Relaxed crystal structures

CuCoScF7 (Cmc21), relaxed in r2SCAN+U:
{"group": "Cmc2_1", "cell": {"a": 6.419, "b": 9.37, "c": 9.469}, "sites": [["Cu", "4a", 0, 0.2448, 0], ["Co", "4a", 0, 0.4861, 0.3136], ["Sc", "4a", 0, 0.1452, 0.6232], ["F", "4a", 0, 0.0438, 0.0248], ["F", "4a", 0, 0.3139, 0.7576], ["F", "4a", 0, 0.4491, 0.0093], ["F", "8b", 0.2071, 0.2491, 0.4994], ["F", "8b", 0.2357, 0.0826, 0.749]]}

CuCoScF7 (P-1), relaxed in r2SCAN+U:
{"group": "P-1", "cell": {"a": 6.824, "b": 5.31, "c": 7.385, "alpha": 93.15, "beta": 91.1, "gamma": 114.51}, "sites": [["Sc", "1a", 0, 0, 0], ["Sc", "1b", 0, 0, 0.5], ["Cu", "2i", 0.4179, 0.7036, 0.5828], ["Co", "2i", 0.4094, 0.7164, 0.0868], ["F", "2i", 0.0123, 0.8618, 0.7446], ["F", "2i", 0.1517, 0.3954, 0.6061], ["F", "2i", 0.1371, 0.7637, 0.0927], ["F", "2i", 0.2988, 0.008, 0.4559], ["F", "2i", 0.3024, 0.3134, 0.977], ["F", "2i", 0.4191, 0.579, 0.3335], ["F", "2i", 0.4364, 0.8659, 0.8282]]}

CuCoScF7 (P-1), relaxed in r2SCAN+U:
{"group": "P-1", "cell": {"a": 9.301, "b": 4.83, "c": 5.502, "alpha": 90.17, "beta": 89.67, "gamma": 102.65}, "sites": [["Co", "1a", 0, 0, 0], ["Co", "1g", 0, 0.5, 0.5], ["Sc", "2i", 0.3123, 0.1502, 0.6723], ["Cu", "2i", 0.2927, 0.6511, 0.1729], ["F", "2i", 0.0661, 0.3512, 0.192], ["F", "2i", 0.0895, 0.213, 0.6883], ["F", "2i", 0.2148, 0.9208, 0.9817], ["F", "2i", 0.2075, 0.7918, 0.4703], ["F", "2i", 0.3486, 0.4932, 0.8806], ["F", "2i", 0.3499, 0.3728, 0.3706], ["F", "2i", 0.5004, 0.0709, 0.7405]]}

CuCoScF7 (P21/c), relaxed in r2SCAN+U:
{"group": "P2_1/c", "cell": {"a": 25.113, "b": 5.317, "c": 7.395, "beta": 93.49}, "sites": [["Sc", "4e", 0.0557, 0.7741, 0.7755], ["Sc", "4e", 0.1664, 0.2212, 0.3447], ["Cu", "4e", 0.2692, 0.7454, 0.9464], ["Cu", "4e", 0.3103, 0.2575, 0.7803], ["Co", "4e", 0.4088, 0.7533, 0.383], ["Co", "4e", 0.4497, 0.2526, 0.2089], ["F", "4e", 0.0119, 0.0728, 0.6909], ["F", "4e", 0.0554, 0.6134, 0.5321], ["F", "4e", 0.0983, 0.0301, 0.3668], ["F", "4e", 0.1233, 0.5253, 0.2537], ["F", "4e", 0.1676, 0.1096, 0.0868], ["F", "4e", 0.2032, 0.5826, 0.9555], ["F", "4e", 0.2403, 0.1225, 0.8114], ["F", "4e", 0.2712, 0.6308, 0.6942], ["F", "4e", 0.31, 0.133, 0.5337], ["F", "4e", 0.337, 0.6083, 0.4151], ["F", "4e", 0.379, 0.0867, 0.2685], ["F", "4e", 0.4144, 0.586, 0.1326], ["F", "4e", 0.4447, 0.0842, 0.9608], ["F", "4e", 0.4787, 0.5796, 0.8193]]}

CuCoScF7 (C2221), relaxed in r2SCAN+U:
{"group": "C222_1", "cell": {"a": 19.942, "b": 5.254, "c": 4.641}, "sites": [["Sc", "4a", 0.0734, 0, 0], ["Cu", "4a", 0.3627, 0, 0], ["Co", "4a", 0.7778, 0, 0], ["F", "4b", 0, 0.8584, 0.25], ["F", "8c", 0.0781, 0.3152, 0.2522], ["F", "8c", 0.1482, 0.8523, 0.2491], ["F", "8c", 0.2119, 0.3415, 0.2824]]}

CuCoScF7 (P-1), relaxed in r2SCAN+U:
{"group": "P-1", "cell": {"a": 35.428, "b": 4.839, "c": 5.724, "alpha": 89.88, "beta": 93.62, "gamma": 90.25}, "sites": [["Cu", "1a", 0, 0, 0], ["Cu", "1g", 0, 0.5, 0.5], ["Cu", "2i", 0.0703, 1.0016, 0.6528], ["Cu", "2i", 0.0703, 0.5018, 0.1525], ["Co", "2i", 0.1417, 1.0054, 0.3353], ["Co", "2i", 0.1418, 0.5017, 0.8358], ["Co", "2i", 0.2151, 1.0056, 0.0472], ["Co", "2i", 0.2146, 0.5041, 0.5438], ["Sc", "2i", 0.2907, 0.0043, 0.7591], ["Cu", "2i", 0.2888, 0.4885, 0.257], ["Sc", "2i", 0.3942, -0.0019, 0.8814], ["Sc", "2i", 0.3913, 0.4986, 0.3791], ["Sc", "1d", 0.5, 0, 0], ["Sc", "1h", 0.5, 0.5, 0.5], ["F", "2i", 0.0226, 0.3088, 0.163], ["F", "2i", 0.0227, 0.1923, 0.6632], ["F", "2i", 0.0476, 0.693, 0.4921], ["F", "2i", 0.0476, 0.8098, -0.0078], ["F", "2i", 0.0929, 0.2965, 0.828], ["F", "2i", 0.0927, 0.2068, 0.3272], ["F", "2i", 0.1196, 0.6863, 0.1279], ["F", "2i", 0.1195, 0.8197, 0.6278], ["F", "2i", 0.1634, 0.3158, 0.5465], ["F", "2i", 0.1641, 0.1953, 0.05], ["F", "2i", 0.193, 0.6938, 0.8351], ["F", "2i", 0.1932, 0.8173, 0.3343], ["F", "2i", 0.2373, 0.3367, 0.2424], ["F", "2i", 0.2349, 0.1768, 0.7442], ["F", "2i", 0.2668, 0.8239, 0.0513], ["F", "2i", 0.2652, 0.6895, 0.5645], ["F", "2i", 0.3027, 0.3298, 0.9463], ["F", "2i", 0.3022, 0.1745, 0.464], ["F", "2i", 0.3412, 0.8413, 0.8239], ["F", "2i", 0.3375, 0.6368, 0.316], ["F", "2i", 0.3778, 0.3229, 0.6823], ["F", "2i", 0.3783, 0.1666, 0.1809], ["F", "2i", 0.408, 0.6686, 0.0805], ["F", "2i", 0.4071, 0.8267, 0.5771], ["F", "2i", 0.447, 0.1418, 0.9394], ["F", "2i", 0.4457, 0.3687, 0.4406], ["F", "2i", 0.4852, 0.6705, 0.802], ["F", "2i", 0.4854, 0.8306, 0.3027]]}

CuCoScF7 (P1), relaxed in r2SCAN+U:
{"group": "P1", "cell": {"a": 35.506, "b": 4.826, "c": 5.728, "alpha": 90.09, "beta": 93.87, "gamma": 90.07}, "sites": [["Cu", "1a", 0, 0, 0], ["Cu", "1a", 0, 0.5008, 0.5001], ["Cu", "1a", 0.0704, 0.0018, 0.6563], ["Cu", "1a", 0.0703, 0.5007, 0.1559], ["Cu", "1a", 0.9298, 0.9993, 0.3454], ["Cu", "1a", 0.9298, 0.4995, 0.8454], ["Cu", "1a", 0.1404, 0.0024, 0.3107], ["Cu", "1a", 0.1406, 0.5022, 0.8111], ["Co", "1a", 0.8584, 0.9969, 0.6602], ["Co", "1a", 0.8583, 0.5001, 0.1601], ["Co", "1a", 0.212, 0.0071, -0.0016], ["Co", "1a", 0.2117, 0.4996, 0.4941], ["Co", "1a", 0.7854, 0.9958, 0.9469], ["Co", "1a", 0.7854, 0.4998, 0.4502], ["Co", "1a", 0.2867, 0.5035, 0.2154], ["Co", "1a", 0.7108, 0.4966, 0.7303], ["Sc", "1a", 0.289, 0.0074, 0.714], ["Sc", "1a", 0.7083, 0.9936, 0.2302], ["Sc", "1a", 0.3927, 1.0018, 0.8547], ["Sc", "1a", 0.6043, 0.0023, 0.0981], ["Sc", "1a", 0.3903, 0.5036, 0.3521], ["Sc", "1a", 0.6068, 0.5006, 0.6009], ["Sc", "1a", 0.4985, 0.002, -0.0236], ["Sc", "1a", 0.4985, 0.502, 0.4764], ["F", "1a", 0.023, 0.3092, 0.1625], ["F", "1a", 0.9772, 0.6917, 0.8355], ["F", "1a", 0.0231, 0.1927, 0.6628], ["F", "1a", 0.9772, 0.808, 0.3354], ["F", "1a", 0.0473, 0.6929, 0.4935], ["F", "1a", 0.9526, 0.3075, 0.5072], ["F", "1a", 0.0472, 0.8091, 0.9934], ["F", "1a", 0.9526, 0.1919, 0.0071], ["F", "1a", 0.093, 0.3109, 0.8201], ["F", "1a", 0.9073, 0.7034, 0.1698], ["F", "1a", 0.0929, 0.1924, 0.3199], ["F", "1a", 0.9074, 0.7942, 0.6695], ["F", "1a", 0.1178, 0.693, 0.1494], ["F", "1a", 0.8805, 0.3157, 0.8686], ["F", "1a", 0.1179, 0.8102, 0.6497], ["F", "1a", 0.8806, 0.1824, 0.3689], ["F", "1a", 0.1626, 0.2998, 0.4854], ["F", "1a", 0.8365, 0.6881, 0.4468], ["F", "1a", 0.1627, 0.2043, -0.0154], ["F", "1a", 0.8368, 0.8105, 0.9479], ["F", "1a", 0.1901, 0.6836, 0.7891], ["F", "1a", 0.8068, 0.3088, 0.1606], ["F", "1a", 0.1899, 0.8233, 0.2897], ["F", "1a", 0.8068, 0.1851, 0.659], ["F", "1a", 0.2328, 0.3271, 0.2023], ["F", "1a", 0.7653, 0.6715, 0.7466], ["F", "1a", 0.2335, 0.1779, 0.7001], ["F", "1a", 0.7641, 0.8231, 0.2458], ["F", "1a", 0.264, 0.8211, 0.0001], ["F", "1a", 0.7333, 0.1811, 0.9459], ["F", "1a", 0.2634, 0.6901, 0.5095], ["F", "1a", 0.7333, 0.3149, 0.4331], ["F", "1a", 0.3005, 0.3266, 0.9168], ["F", "1a", 0.6968, 0.6752, 0.0277], ["F", "1a", 0.2999, 0.1772, 0.4198], ["F", "1a", 0.6978, 0.821, 0.5238], ["F", "1a", 0.3391, 0.8468, 0.7915], ["F", "1a", 0.6581, 0.155, 0.1599], ["F", "1a", 0.3381, 0.6521, 0.2913], ["F", "1a", 0.6589, 0.3532, 0.6628], ["F", "1a", 0.376, 0.3245, 0.6527], ["F", "1a", 0.621, 0.6792, 0.2997], ["F", "1a", 0.3767, 0.1717, 0.1521], ["F", "1a", 0.6203, 0.8332, 0.8001], ["F", "1a", 0.4067, 0.6712, 0.0518], ["F", "1a", 0.5903, 0.3332, 0.9013], ["F", "1a", 0.4066, 0.8293, 0.5535], ["F", "1a", 0.5906, 0.1746, 0.3994], ["F", "1a", 0.4454, 0.1445, 0.9154], ["F", "1a", 0.5517, 0.8596, 0.0374], ["F", "1a", 0.4446, 0.369, 0.4143], ["F", "1a", 0.5524, 0.6348, 0.5383], ["F", "1a", 0.4836, 0.6719, 0.7784], ["F", "1a", 0.5134, 0.332, 0.1744], ["F", "1a", 0.484, 0.833, 0.2783], ["F", "1a", 0.513, 0.1708, 0.6744]]}

CuCoScF7 (P-1), relaxed in r2SCAN+U:
{"group": "P-1", "cell": {"a": 25.158, "b": 5.308, "c": 7.414, "alpha": 92.28, "beta": 93.36, "gamma": 91.85}, "sites": [["Sc", "2i", 0.0563, 0.7769, 0.7771], ["Sc", "2i", 0.0552, 0.7427, 0.2753], ["Sc", "2i", 0.1654, 0.2574, 0.3427], ["Sc", "2i", 0.1672, 0.3008, 0.8417], ["Cu", "2i", 0.2716, 0.7762, 0.9321], ["Co", "2i", 0.2698, 0.784, 0.4355], ["Cu", "2i", 0.3099, 0.276, 0.7626], ["Co", "2i", 0.3115, 0.2748, 0.2589], ["Cu", "2i", 0.4105, 0.7608, 0.3671], ["Co", "2i", 0.4095, 0.7634, 0.8725], ["Cu", "2i", 0.45, 0.258, 0.1975], ["Co", "2i", 0.4508, 0.2556, 0.6918], ["F", "2i", 0.0127, 0.0668, 0.6941], ["F", "2i", 0.011, 0.4343, 0.1886], ["F", "2i", 0.055, 0.6249, 0.5272], ["F", "2i", 0.0563, 0.8978, 0.0344], ["F", "2i", 0.0972, 0.0598, 0.3668], ["F", "2i", 0.0989, 0.4825, 0.8649], ["F", "2i", 0.1229, 0.5526, 0.252], ["F", "2i", 0.1237, 0.987, 0.7524], ["F", "2i", 0.1699, 0.1451, 0.0838], ["F", "2i", 0.1666, 0.4224, 0.5896], ["F", "2i", 0.2052, 0.6125, 0.9547], ["F", "2i", 0.2019, 0.9589, 0.4352], ["F", "2i", 0.2389, 0.1406, 0.7968], ["F", "2i", 0.2404, 0.4369, 0.3218], ["F", "2i", 0.272, 0.6425, 0.6829], ["F", "2i", 0.2768, 0.9283, 0.1789], ["F", "2i", 0.3079, 0.1294, 0.5177], ["F", "2i", 0.3091, 0.4091, 0.0082], ["F", "2i", 0.3402, 0.6134, 0.3834], ["F", "2i", 0.3391, 0.9229, 0.8916], ["F", "2i", 0.3817, 0.1163, 0.2343], ["F", "2i", 0.3807, 0.4227, 0.748], ["F", "2i", 0.4117, 0.6223, 0.1202], ["F", "2i", 0.414, 0.909, 0.615], ["F", "2i", 0.4466, 0.109, 0.9494], ["F", "2i", 0.4484, 0.3973, 0.4445], ["F", "2i", 0.4798, 0.5957, 0.8182], ["F", "2i", 0.479, 0.9027, 0.3301]]}

CuCoScF7 (P21/c), relaxed in r2SCAN+U:
{"group": "P2_1/c", "cell": {"a": 7.653, "b": 4.752, "c": 15.3, "beta": 118.46}, "sites": [["Sc", "4e", 0.5941, 0.0054, 0.1779], ["Co", "4e", 0.1146, 0.0049, 0.1129], ["Cu", "4e", 0.2709, -0.0025, 0.4715], ["F", "4e", 0.7989, 0.2535, 0.2719], ["F", "4e", 0.3843, 0.2326, 0.2103], ["F", "4e", 0.9293, 0.2766, 0.1212], ["F", "4e", 0.5025, 0.2892, 0.0621], ["F", "4e", 0.0881, 0.2633, 0.4954], ["F", "4e", 0.665, 0.2916, 0.4118], ["F", "4e", 0.257, 0.2653, 0.3631]]}
